Relaxed structures: Im-3m Na(100) on P4/mmm MnGa(001)

2 cells of Na(100) on 5 of MnGa(001), with [011] along [120]; the film is strained by +4.5% and +4.5% in the plane and −5.4% along its normal. The learned potential PET-MAD placed the film on the substrate, for up to three pairs of terminations. DFT then relaxed up to 6 Å on each side of the interface, with the rest of the substrate held and the rest of the film rigid, and the same atoms of each slab alone.

The interface (Ga20Mn20Na12), relaxed in r2SCAN+rVV10:
52
Lattice="2.7659 5.5319 0 -5.5319 2.7659 0 0 0 38.4" pbc="T T F"
Ga -1.383 1.383 7.265
Ga -4.149 4.149 7.265
Ga -1.383 4.149 7.265
Ga 1.383 4.149 7.265
Ga -1.383 6.915 7.265
Mn 0 0 9.086
Mn -2.766 2.766 9.086
Mn 0 2.766 9.086
Mn -2.766 5.532 9.086
Mn 0 5.532 9.086
Ga -1.383 1.383 10.907
Ga -4.149 4.149 10.907
Ga -1.383 4.149 10.907
Ga 1.383 4.149 10.907
Ga -1.383 6.915 10.907
Mn 0 0 12.727
Mn -2.766 2.766 12.727
Mn 0 2.766 12.727
Mn -2.766 5.532 12.727
Mn 0 5.532 12.727
Ga -1.383 1.383 14.548
Ga -4.149 4.149 14.548
Ga -1.383 4.149 14.548
Ga 1.383 4.149 14.548
Ga -1.383 6.915 14.548
Mn 0.001 2.767 16.344
Mn -0.001 0.001 16.36
Mn -2.765 2.768 16.362
Mn -2.766 5.531 16.361
Mn 0.001 5.532 16.36
Ga -1.374 1.392 18.173
Ga -1.371 4.144 18.174
Ga 1.377 4.142 18.174
Ga -4.159 4.156 18.173
Ga -1.382 6.915 18.169
Mn -2.77 2.774 19.99
Mn -2.76 5.524 19.994
Mn 0.01 5.544 20.001
Mn 2.76 5.524 19.999
Mn 0.002 2.768 20.07
Na -1.678 1.593 22.67
Na -4.197 3.552 22.706
Na 1.719 4.003 22.664
Na -1.29 4.825 22.734
Na 0.008 2.817 25.544
Na -1.379 6.985 25.531
Na -2.761 4.211 27.35
Na 1.388 5.594 27.35
Na -0.007 2.814 29.318
Na -1.39 6.963 29.318
Na -2.773 4.201 31.294
Na 1.376 5.584 31.294

The strained slab of Im-3m Na(100) alone (Na12), relaxed in r2SCAN+rVV10:
12
Lattice="2.7659 5.5319 0 -5.5319 2.7659 0 0 0 23.04" pbc="T T F"
Na -0.003 2.836 6.597
Na -1.391 6.986 6.604
Na -2.77 4.218 8.579
Na 1.373 5.607 8.581
Na -0.004 2.831 10.521
Na -1.389 6.982 10.517
Na -2.761 4.215 12.499
Na 1.388 5.598 12.499
Na -0.007 2.817 14.467
Na -1.39 6.966 14.467
Na -2.772 4.204 16.443
Na 1.376 5.587 16.443

The interface (Ga20Mn20Na12), relaxed in r2SCAN+rVV10:
52
Lattice="2.7659 5.5319 0 -5.5319 2.7659 0 0 0 38.4" pbc="T T F"
Mn 0 0 7.332
Mn -2.766 2.766 7.332
Mn 0 2.766 7.332
Mn -2.766 5.532 7.332
Mn 0 5.532 7.332
Ga -1.383 1.383 9.152
Ga -4.149 4.149 9.152
Ga -1.383 4.149 9.152
Ga 1.383 4.149 9.152
Ga -1.383 6.915 9.152
Mn 0 0 10.973
Mn -2.766 2.766 10.973
Mn 0 2.766 10.973
Mn -2.766 5.532 10.973
Mn 0 5.532 10.973
Ga -1.383 1.383 12.794
Ga -4.149 4.149 12.794
Ga -1.383 4.149 12.794
Ga 1.383 4.149 12.794
Ga -1.383 6.915 12.794
Mn 0 0 14.615
Mn -2.766 2.766 14.615
Mn 0 2.766 14.615
Mn -2.766 5.532 14.615
Mn 0 5.532 14.615
Ga -1.385 1.385 16.424
Ga 1.383 4.148 16.425
Ga -4.15 4.153 16.424
Ga -1.384 4.15 16.424
Ga -1.382 6.915 16.424
Mn 0 0.002 18.222
Mn -2.771 2.778 18.224
Mn -0.01 2.767 18.227
Mn -2.758 5.535 18.229
Mn 0.003 5.526 18.224
Ga -1.399 1.386 20.046
Ga -1.367 6.919 20.049
Ga 1.387 4.139 20.056
Ga -4.157 4.164 20.062
Ga -1.385 4.152 20.128
Na -0.15 2.488 22.503
Na -2.645 5.827 22.496
Na -3.331 2.822 22.58
Na 0.54 5.483 22.555
Na -0.03 0.076 25.358
Na -1.405 4.227 25.407
Na -2.793 1.463 27.302
Na 1.356 2.846 27.302
Na -0.039 0.065 29.27
Na -1.422 4.214 29.27
Na -2.805 1.452 31.246
Na 1.344 2.835 31.246
